Relaxed structures: PbSn0.75Ti0.25O3/BaHf0.5Ti0.5O3 on BaHf0.5Ti0.5O3(001)

Each layer is strained to the substrate's lattice, and an alloy is one ordered cell. In a superlattice, the layers' middles were held while the interfaces relaxed.

Bulk PbSn0.75Ti0.25O3, strained in its (001) plane, started from a⁻a⁻c⁻ tilts (PbSn0.75Ti0.25O3), relaxed in r2SCAN:
{"group": "P-1", "cell": {"a": 5.778, "b": 5.778, "c": 7.967, "alpha": 90.0, "beta": 90.24, "gamma": 90.0}, "sites": [["O", "2i", 0.0659, 0.9998, 0.7496], ["O", "2i", 0.2496, 0.7491, 0.0411], ["O", "2i", 0.25, 0.2505, 0.041], ["O", "2i", 0.2553, 0.7449, 0.4673], ["O", "2i", 0.2555, 0.2548, 0.4673], ["O", "2i", 0.4482, 0.5001, 0.7418], ["Pb", "2i", 0.0211, 0.4999, 0.2553], ["Pb", "2i", 0.4893, 0, 0.2564], ["Sn", "1a", 0, 0, 0], ["Sn", "1b", 0, 0, 0.5], ["Sn", "1e", 0.5, 0.5, 0], ["Ti", "1h", 0.5, 0.5, 0.5]]}

A superlattice of the two layers (11 Ba, 6 Hf, 72 O, 13 Pb, 10 Sn and 8 Ti atoms), relaxed in r2SCAN:
120
Lattice="5.778 0 0 0 5.778 0 0.11 0.0005 48.3323" pbc="T T T"
Hf 5.772 0.013 0.027
Sn 2.873 2.908 -0.002
O 1.444 4.327 0.001
O 4.291 1.414 0.075
O 4.383 4.256 0.088
O 0.03 0.013 2.127
O 2.832 2.871 2.069
Ba 5.77 2.893 2.093
Ba 2.889 5.775 2.085
Ti 5.784 0.003 4.104
O 1.404 1.399 4.134
O 4.366 1.406 4.107
Hf 2.885 2.888 4.118
O 1.399 4.366 4.126
O 4.363 4.367 4.093
Ba 5.775 2.889 6.139
Ba 2.89 5.777 6.138
O 5.766 5.774 6.085
O 2.892 2.89 6.198
Hf 5.778 0 8.16
O 1.481 1.481 8.159
O 4.298 1.481 8.16
Ti 2.889 2.889 8.16
O 1.481 4.297 8.159
O 4.297 4.297 8.16
O 2.889 2.889 10.147
Ba 2.889 0 10.2
Ba 5.778 2.889 10.2
O 5.779 0 10.252
Ti 5.778 0 12.239
O 1.409 1.408 12.24
O 4.37 1.408 12.239
Hf 2.889 2.889 12.239
O 1.409 4.37 12.24
O 4.37 4.37 12.239
O 5.778 0 14.227
Ba 2.89 0 14.279
O 2.89 2.889 14.332
Ba 5.779 2.889 14.279
Hf 5.778 0.001 16.301
O 1.486 1.48 16.305
O 4.304 1.48 16.307
Ti 2.891 2.891 16.303
O 1.486 4.297 16.303
O 4.304 4.297 16.309
Ba 2.875 0.009 18.338
O 2.898 2.888 18.277
Ba 5.788 2.89 18.322
O 5.805 5.777 18.39
Ti 5.711 0.006 20.349
O 4.417 1.403 20.315
O 4.423 4.354 20.335
O 1.462 1.394 20.38
Hf 2.881 2.915 20.357
O 1.441 4.358 20.363
O 0.095 0.025 22.341
Pb 2.633 0.129 22.341
O 2.954 2.787 22.407
Ba 5.759 2.899 22.365
O 1.657 1.239 24.324
Sn 5.762 0.01 24.409
Sn 2.916 2.927 24.448
O 1.257 4.133 24.369
O 4.183 4.508 24.464
O 4.514 1.614 24.584
Pb 2.869 0.252 26.424
O 0.263 5.642 26.433
O 2.64 2.779 26.479
Pb 0.186 3.076 26.461
O 4.261 1.44 28.237
O 4.288 4.291 28.246
Sn 5.77 0.029 28.429
Ti 3.026 2.955 28.444
O 1.48 1.411 28.617
O 1.427 4.229 28.594
Pb 2.864 0.157 30.313
O 3.145 2.814 30.346
Pb 0.231 2.97 30.352
O 5.432 5.704 30.413
O 1.485 1.448 32.071
O 1.484 4.329 32.071
Sn 5.821 0 32.398
Sn 2.932 2.889 32.398
O 4.379 1.449 32.725
O 4.379 4.33 32.725
O 0.432 0 34.393
Pb 3.002 0 34.441
Pb 5.707 2.889 34.432
O 2.641 2.889 34.455
O 4.361 1.474 36.121
O 4.361 4.305 36.121
Sn 5.838 0 36.382
Ti 2.949 2.889 36.382
O 1.537 1.473 36.642
O 1.536 4.305 36.642
Pb 2.895 0 38.323
Pb 0.19 2.889 38.331
O 3.256 2.889 38.308
O 5.465 0 38.37
O 1.541 4.339 40.021
O 1.508 1.455 40.072
Sn 2.972 2.9 40.336
Sn 5.854 5.775 40.351
O 4.488 4.242 40.643
O 4.369 1.385 40.652
O 0.417 5.614 42.34
Pb 3.015 0.241 42.425
O 2.768 2.776 42.396
Pb 5.7 3.012 42.37
O 4.36 1.332 44.175
O 4.493 4.158 44.183
Sn 0.119 0.019 44.321
Ti 2.893 2.985 44.312
O 1.624 1.418 44.502
O 1.616 4.282 44.484
Pb 2.998 0.317 46.253
O 3.229 2.771 46.26
Pb 5.696 3.103 46.328
O 5.701 5.61 46.304
O 1.563 1.44 48.254
